Relaxed structures from a DFT study of Sn(NMe2)4 adsorbed on β-Si3N4(0001) with 6.0 NH2 and 6.0 NH per nm²

They can include metastable forms and reference structures, such as a clean host or a free molecule. Learned potentials proposed many of the starting structures, and made any amorphous part.

A slab (C8H69N73Si45Sn), relaxed in r2SCAN+rVV10 with the first 60 atoms held:
196
Lattice="13.1581 0 0 -6.5791 11.3953 0 0 0 33" pbc="T T F"
H 10.907 0.976 5
H 6.859 1.361 5
H 1.971 1.461 5
H 4.328 4.775 5
H 0.28 5.159 5
H 8.55 5.26 5
H -2.251 8.573 5
H 6.859 8.957 5
H 1.971 9.058 5
H 4.546 1.866 5.36
H -0.657 2.727 5.36
H 9.268 3.005 5.359
H -2.033 5.664 5.36
H 5.922 6.525 5.36
H 2.689 6.803 5.359
H 4.546 9.463 5.36
H -0.657 10.323 5.36
H -3.89 10.602 5.359
N 8.772 0 6.197
Si 10.487 0.212 6.197
Si 7.731 1.379 6.197
Si 1.52 2.207 6.197
N -0.203 2.392 6.197
N 4.609 2.426 6.197
N 8.752 2.779 6.197
N 2.193 3.798 6.197
Si 3.908 4.011 6.197
Si 1.152 5.177 6.197
Si 8.099 6.006 6.197
N -1.97 6.225 6.197
N 6.376 6.191 6.197
N 2.173 6.577 6.197
N -4.386 7.597 6.197
Si -2.672 7.809 6.197
Si 7.731 8.975 6.197
Si 1.52 9.804 6.197
N -0.203 9.989 6.197
N 4.609 10.023 6.197
N -4.406 10.375 6.197
N 4.386 0 7.649
N 10.985 1.02 7.649
N 1.97 1.372 7.649
N 6.782 1.406 7.649
Si 5.059 1.591 7.649
Si -1.152 2.42 7.649
Si 9.251 3.586 7.649
N -2.193 3.799 7.649
N 4.406 4.818 7.649
N 0.203 5.205 7.649
N 8.549 5.171 7.649
Si -1.52 5.389 7.649
Si 5.427 6.218 7.649
Si 2.672 7.384 7.649
N 4.386 7.597 7.649
N -2.173 8.617 7.649
N 1.97 8.969 7.649
N 6.782 9.003 7.649
Si 5.059 9.188 7.649
Si -1.152 10.017 7.649
Si -3.908 11.183 7.649
N 8.772 0 9.131
Si 10.493 0.2 9.103
Si 7.738 1.391 9.103
Si 1.505 2.208 9.102
N -0.219 2.391 9.095
N 4.618 2.413 9.095
N 8.76 2.793 9.094
N 2.193 3.798 9.134
Si 3.914 3.998 9.102
Si 1.159 5.189 9.102
Si 8.085 6.006 9.102
N -1.963 6.211 9.095
N 6.36 6.191 9.095
N 2.18 6.591 9.095
N -4.386 7.597 9.133
Si -2.665 7.798 9.102
Si 7.737 8.988 9.102
Si 1.506 9.805 9.103
N -0.22 9.989 9.095
N 4.617 10.01 9.094
N -4.398 10.389 9.095
N 10.991 0.999 10.558
N 1.953 1.375 10.557
N 6.797 1.423 10.557
Si 5.079 1.587 10.556
Si -1.165 2.405 10.556
Si 9.245 3.599 10.558
N 10.964 3.796 10.65
N 4.411 4.803 10.556
N 0.214 5.218 10.557
N 8.529 5.174 10.558
Si -1.506 5.383 10.556
Si 5.414 6.21 10.556
Si 2.665 7.403 10.556
N 4.384 7.599 10.649
N -2.167 8.599 10.558
N 1.948 8.974 10.557
N 6.794 9.018 10.557
Si 5.073 9.187 10.557
Si -1.16 10.005 10.558
Si -3.909 11.198 10.556
N 4.389 0 10.65
N -0.152 2.426 11.933
N 4.552 2.454 11.932
N 8.754 2.724 11.941
N -2.021 6.247 11.939
N 6.419 6.224 11.939
N 2.176 6.515 11.932
N -0.156 10.017 11.941
N 4.561 10.049 11.94
N -4.4 10.321 11.939
Si 10.477 0.229 12.029
Si 7.721 1.362 12.029
Si 1.54 2.209 12.018
Si 3.895 4.028 12.018
Si 1.142 5.159 12.018
Si 8.113 6.009 12.018
Si -2.683 7.821 12.018
Si 7.725 8.961 12.018
Si 1.54 9.805 12.028
N 8.772 0.001 12.194
N 2.192 3.799 12.19
N -4.387 7.597 12.186
H 4.14 1.82 12.615
H 9.521 2.667 12.611
H -0.495 3.099 12.617
H -2.44 5.614 12.62
H 2.931 6.476 12.616
H 6.081 6.903 12.619
H 4.128 9.412 12.61
H -3.642 10.274 12.619
H -0.49 10.712 12.61
N 10.939 1.134 13.414
N 6.702 1.309 13.41
N 2.094 1.373 13.431
N 4.342 4.925 13.431
N 0.142 5.097 13.431
N 8.666 5.169 13.427
N -2.232 8.72 13.426
N 6.721 8.903 13.427
N 2.097 8.952 13.41
H 11.917 1.352 13.531
H 6.021 2.045 13.524
H 8.352 4.214 13.53
H 1.798 7.997 13.53
H -1.248 8.928 13.53
H 6.052 9.653 13.531
H 1.777 0.422 13.553
H 5.325 5.126 13.553
H -0.523 5.848 13.555
H 7.08 0.986 14.295
H 10.468 0.96 14.296
H 1.999 1.907 14.284
H 3.928 4.576 14.284
H 0.649 4.907 14.284
H 8.562 5.689 14.287
H -2.63 8.37 14.287
H 7.226 8.735 14.287
H 2.196 9.448 14.29
H 9.94 3.195 15.101
H -1.205 10.844 15.139
H 4.399 8.772 15.175
H 0.198 9.797 15.341
H 8.334 2.516 15.375
H 4.617 10.495 15.482
C 9.293 2.726 15.853
C 4.281 9.558 15.931
C -0.448 10.509 15.858
H 2.441 7.625 16.031
H 11.892 2.139 16.141
H 5.324 1.63 16.224
N 6.902 0.257 16.319
N 9.907 1.498 16.328
N 2.881 9.651 16.315
H 9.131 3.464 16.658
H -0.973 9.982 16.673
C 2.375 8.388 16.82
H 4.945 9.313 16.776
C 6.064 1.261 16.948
C 11.217 1.732 16.907
Sn 8.773 0.002 17.082
H 1.325 8.474 17.11
H 11.653 0.804 17.282
H 6.66 2.116 17.276
H 11.197 2.452 17.741
H 2.94 8.01 17.686
H 5.507 0.881 17.82
N 8.971 0.112 19.12
H 9.132 2.204 19.059
H 2.039 9.468 19.477
C 8.751 1.416 19.715
H 7.69 1.631 19.924
C 1.852 10.44 19.939
H 0.768 10.53 20.122
H 9.291 1.492 20.669
H 2.344 10.435 20.921

A slab (C8H69N73Si45Sn), relaxed in r2SCAN+rVV10 with the first 60 atoms held:
196
Lattice="13.1581 0 0 -6.5791 11.3953 0 0 0 33" pbc="T T F"
H 10.907 0.976 5
H 6.859 1.361 5
H 1.971 1.461 5
H 4.328 4.775 5
H 0.28 5.159 5
H 8.55 5.26 5
H -2.251 8.573 5
H 6.859 8.957 5
H 1.971 9.058 5
H 4.546 1.866 5.36
H -0.657 2.727 5.36
H 9.268 3.005 5.359
H -2.033 5.664 5.36
H 5.922 6.525 5.36
H 2.689 6.803 5.359
H 4.546 9.463 5.36
H -0.657 10.323 5.36
H -3.89 10.602 5.359
N 8.772 0 6.197
Si 10.487 0.212 6.197
Si 7.731 1.379 6.197
Si 1.52 2.207 6.197
N -0.203 2.392 6.197
N 4.609 2.426 6.197
N 8.752 2.779 6.197
N 2.193 3.798 6.197
Si 3.908 4.011 6.197
Si 1.152 5.177 6.197
Si 8.099 6.006 6.197
N -1.97 6.225 6.197
N 6.376 6.191 6.197
N 2.173 6.577 6.197
N -4.386 7.597 6.197
Si -2.672 7.809 6.197
Si 7.731 8.975 6.197
Si 1.52 9.804 6.197
N -0.203 9.989 6.197
N 4.609 10.023 6.197
N -4.406 10.375 6.197
N 4.386 0 7.649
N 10.985 1.02 7.649
N 1.97 1.372 7.649
N 6.782 1.406 7.649
Si 5.059 1.591 7.649
Si -1.152 2.42 7.649
Si 9.251 3.586 7.649
N -2.193 3.799 7.649
N 4.406 4.818 7.649
N 0.203 5.205 7.649
N 8.549 5.171 7.649
Si -1.52 5.389 7.649
Si 5.427 6.218 7.649
Si 2.672 7.384 7.649
N 4.386 7.597 7.649
N -2.173 8.617 7.649
N 1.97 8.969 7.649
N 6.782 9.003 7.649
Si 5.059 9.188 7.649
Si -1.152 10.017 7.649
Si -3.908 11.183 7.649
N 8.771 0 9.132
Si 10.493 0.2 9.102
Si 7.737 1.391 9.102
Si 1.507 2.208 9.101
N -0.219 2.391 9.094
N 4.618 2.412 9.096
N 8.759 2.793 9.095
N 2.194 3.799 9.128
Si 3.915 3.999 9.103
Si 1.16 5.189 9.1
Si 8.085 6.006 9.103
N -1.964 6.212 9.095
N 6.36 6.19 9.095
N 2.182 6.591 9.095
N -4.386 7.597 9.132
Si -2.665 7.798 9.102
Si 7.738 8.987 9.102
Si 1.506 9.804 9.102
N -0.219 9.988 9.095
N 4.617 10.009 9.096
N -4.398 10.388 9.095
N 0.215 5.219 10.55
N 10.99 1.002 10.556
N 1.953 1.374 10.553
N 6.794 1.422 10.558
Si 5.073 1.588 10.56
Si -1.164 2.409 10.553
Si 9.247 3.603 10.557
N -2.193 3.8 10.648
N 4.413 4.799 10.558
N 8.531 5.176 10.558
Si -1.503 5.387 10.556
Si 5.416 6.205 10.557
Si 2.666 7.399 10.559
N -2.168 8.6 10.557
N 1.953 8.973 10.557
N 6.796 9.018 10.559
Si 5.075 9.182 10.557
Si -1.162 10.005 10.557
Si -3.911 11.198 10.556
N 4.387 0 10.65
N 4.385 7.595 10.651
N -0.161 2.419 11.935
N 4.555 2.45 11.943
N 8.757 2.724 11.94
N 6.425 6.225 11.938
N -2.012 6.253 11.939
N 2.166 6.526 11.943
N -0.156 10.018 11.939
N 4.562 10.046 11.939
N -4.404 10.326 11.942
Si 10.479 0.225 12.016
Si 7.727 1.361 12.017
Si 1.535 2.209 12.013
Si 3.893 4.028 12.025
Si 1.142 5.158 12.012
Si 8.118 6.01 12.02
Si -2.678 7.824 12.021
Si 7.726 8.962 12.021
Si 1.539 9.806 12.019
N 8.775 0 12.184
N 2.189 3.798 12.165
N -4.383 7.599 12.188
H 4.127 1.822 12.624
H 9.513 2.682 12.622
H -0.491 3.113 12.606
H -2.416 5.619 12.627
H 2.929 6.461 12.619
H 6.086 6.906 12.617
H 4.139 9.414 12.619
H -3.65 10.286 12.626
H -0.494 10.697 12.621
N 10.932 1.123 13.426
N 6.718 1.292 13.418
N 2.071 1.399 13.445
N 4.327 4.935 13.424
N 0.141 5.052 13.413
N 8.674 5.175 13.431
N -2.236 8.724 13.431
N 6.724 8.893 13.43
N 2.101 8.972 13.426
H 11.919 1.324 13.523
H 6.029 2.025 13.508
H 5.306 5.169 13.517
H 1.798 8.015 13.539
H 1.75 0.447 13.556
H 8.354 4.225 13.559
H -0.503 5.8 13.619
H -1.256 8.929 13.564
H 6.05 9.635 13.556
H 0.618 4.71 14.237
H 10.541 0.764 14.287
H 7.208 1.127 14.286
H 1.84 1.954 14.265
H 3.941 4.59 14.3
H 8.592 5.71 14.285
H -2.668 8.4 14.285
H 7.221 8.693 14.287
H 2.005 9.495 14.286
H 5.267 2.766 15.344
H -1.151 2.97 15.276
H 2.577 6.346 15.409
H 0.923 6.976 15.489
H 3.723 1.965 15.598
H 0.216 0.868 15.687
H 5.571 5.088 16.004
C 4.454 2.626 16.067
H -0.642 4.437 16.109
C 1.837 6.793 16.077
C -0.65 3.347 16.177
N 0.709 2.825 16.265
N 3.869 3.921 16.375
H 2.224 7.774 16.391
C 0.705 1.392 16.519
H 1.723 1.006 16.599
C 4.873 4.872 16.825
H 4.881 2.119 16.947
H -1.269 3.066 17.046
H 4.406 5.811 17.125
N 1.597 5.954 17.231
Sn 2.052 3.987 17.275
H 0.167 1.117 17.44
H -0.401 6.583 17.631
H 5.472 4.497 17.67
C 0.582 6.475 18.118
H 0.868 7.469 18.49
H 0.457 5.824 18.986
H 0.107 2.676 19.154
N 2.117 3.278 19.18
H 4.075 3.945 19.523
C 0.884 2.962 19.867
C 3.156 3.739 20.075
H 0.496 3.801 20.469
H 1.031 2.115 20.553
H 2.88 4.654 20.626
H 3.386 2.967 20.822

A slab (C8H69N73Si45Sn), relaxed in r2SCAN+rVV10 with the first 60 atoms held:
196
Lattice="13.1581 0 0 -6.5791 11.3953 0 0 0 33" pbc="T T F"
H 10.907 0.976 5
H 6.859 1.361 5
H 1.971 1.461 5
H 4.328 4.775 5
H 0.28 5.159 5
H 8.55 5.26 5
H -2.251 8.573 5
H 6.859 8.957 5
H 1.971 9.058 5
H 4.546 1.866 5.36
H -0.657 2.727 5.36
H 9.268 3.005 5.359
H -2.033 5.664 5.36
H 5.922 6.525 5.36
H 2.689 6.803 5.359
H 4.546 9.463 5.36
H -0.657 10.323 5.36
H -3.89 10.602 5.359
N 8.772 0 6.197
Si 10.487 0.212 6.197
Si 7.731 1.379 6.197
Si 1.52 2.207 6.197
N -0.203 2.392 6.197
N 4.609 2.426 6.197
N 8.752 2.779 6.197
N 2.193 3.798 6.197
Si 3.908 4.011 6.197
Si 1.152 5.177 6.197
Si 8.099 6.006 6.197
N -1.97 6.225 6.197
N 6.376 6.191 6.197
N 2.173 6.577 6.197
N -4.386 7.597 6.197
Si -2.672 7.809 6.197
Si 7.731 8.975 6.197
Si 1.52 9.804 6.197
N -0.203 9.989 6.197
N 4.609 10.023 6.197
N -4.406 10.375 6.197
N 4.386 0 7.649
N 10.985 1.02 7.649
N 1.97 1.372 7.649
N 6.782 1.406 7.649
Si 5.059 1.591 7.649
Si -1.152 2.42 7.649
Si 9.251 3.586 7.649
N -2.193 3.799 7.649
N 4.406 4.818 7.649
N 0.203 5.205 7.649
N 8.549 5.171 7.649
Si -1.52 5.389 7.649
Si 5.427 6.218 7.649
Si 2.672 7.384 7.649
N 4.386 7.597 7.649
N -2.173 8.617 7.649
N 1.97 8.969 7.649
N 6.782 9.003 7.649
Si 5.059 9.188 7.649
Si -1.152 10.017 7.649
Si -3.908 11.183 7.649
N 8.772 0 9.133
Si 10.493 0.201 9.102
Si 7.738 1.39 9.102
Si 1.506 2.208 9.102
N -0.219 2.392 9.095
N 4.617 2.413 9.095
N 8.76 2.792 9.094
N 2.193 3.799 9.132
Si 3.915 3.999 9.103
Si 1.159 5.189 9.102
Si 8.085 6.005 9.103
N -1.962 6.211 9.095
N 6.36 6.19 9.095
N 2.181 6.59 9.095
N -4.386 7.596 9.132
Si -2.665 7.797 9.103
Si 7.738 8.987 9.101
Si 1.506 9.804 9.102
N -0.219 9.988 9.095
N 4.617 10.01 9.095
N -4.398 10.389 9.095
N 4.387 0 10.649
N 10.991 1.001 10.558
N 1.952 1.377 10.557
N 6.795 1.419 10.556
Si 5.075 1.587 10.557
Si -1.163 2.408 10.557
Si 9.245 3.601 10.556
N 4.413 4.801 10.558
N 0.215 5.218 10.556
N 8.528 5.173 10.557
Si -1.505 5.386 10.558
Si 5.417 6.208 10.557
Si 2.668 7.4 10.556
N 4.386 7.597 10.648
N -2.169 8.599 10.557
N 1.952 8.972 10.556
N 6.795 9.018 10.555
Si 5.075 9.183 10.555
Si -1.163 10.004 10.557
Si -3.911 11.199 10.556
N -2.194 3.798 10.651
N -0.158 2.421 11.94
N 4.561 2.452 11.94
N 8.761 2.712 11.935
N 6.422 6.226 11.941
N -2.017 6.251 11.941
N 2.176 6.523 11.937
N -0.159 10.012 11.94
N 4.56 10.046 11.938
N -4.403 10.324 11.938
Si 10.476 0.223 12.019
Si 7.723 1.355 12.018
Si 1.537 2.209 12.02
Si 3.898 4.026 12.02
Si 1.146 5.161 12.016
Si 8.117 6.011 12.021
Si -2.682 7.824 12.022
Si 7.723 8.963 12.017
Si 1.536 9.8 12.021
N 2.194 3.798 12.183
N -4.387 7.6 12.184
N 2.193 11.39 12.186
H 4.138 1.819 12.618
H 9.53 2.652 12.604
H -0.495 3.101 12.62
H -2.445 5.619 12.619
H 2.932 6.477 12.62
H 6.086 6.913 12.617
H 4.142 9.412 12.618
H -3.646 10.277 12.62
H -0.499 10.687 12.624
N 10.917 1.126 13.428
N 6.716 1.284 13.422
N 2.098 1.378 13.428
N 4.338 4.932 13.426
N 0.145 5.093 13.423
N 8.684 5.151 13.404
N -2.247 8.724 13.434
N 6.719 8.9 13.422
N 2.097 8.969 13.43
H 6.039 2.023 13.546
H 8.401 4.182 13.457
H 5.316 5.156 13.544
H -0.523 5.841 13.549
H 6.051 9.648 13.543
H 1.789 0.425 13.56
H 11.898 1.335 13.554
H 1.785 8.018 13.565
H -1.267 8.919 13.581
H 10.497 0.791 14.284
H 7.203 1.079 14.283
H 2.031 1.912 14.283
H 3.926 4.601 14.287
H 0.651 4.904 14.277
H 8.575 5.595 14.305
H -2.69 8.394 14.28
H 7.229 8.72 14.275
H 2.034 9.505 14.284
H 8.883 2.751 15.042
H 6.584 3.855 15.184
H -2.457 5.166 15.458
H 7.316 6.824 15.781
H -1.537 6.626 15.87
C 8.971 2.98 16.113
H -0.809 5.024 16.071
C 6.806 4.025 16.247
C -1.747 5.586 16.174
H 8.294 8.259 16.168
H 10.034 3.102 16.333
N 8.234 4.186 16.438
C 7.477 7.606 16.527
H 6.267 4.921 16.563
H 6.566 8.218 16.559
H 8.606 2.1 16.67
H 6.396 3.168 16.807
N -2.239 5.489 17.533
N 7.741 7.034 17.832
Sn 8.935 5.384 17.916
H -1.189 7.197 18.255
H -0.381 5.641 18.503
C -1.363 6.134 18.489
H -4.372 8.758 18.55
C 7.975 8.064 18.829
H 7.067 8.666 18.967
H -1.781 6.076 19.496
H 10.653 3.759 19.764
H 8.232 7.618 19.791
N 8.862 4.852 19.877
H 6.928 5.629 20.145
H 9.238 2.768 20.169
C 9.708 3.755 20.311
H 7.032 3.876 20.394
C 7.566 4.831 20.529
H 9.936 3.854 21.38
H 7.685 4.984 21.61
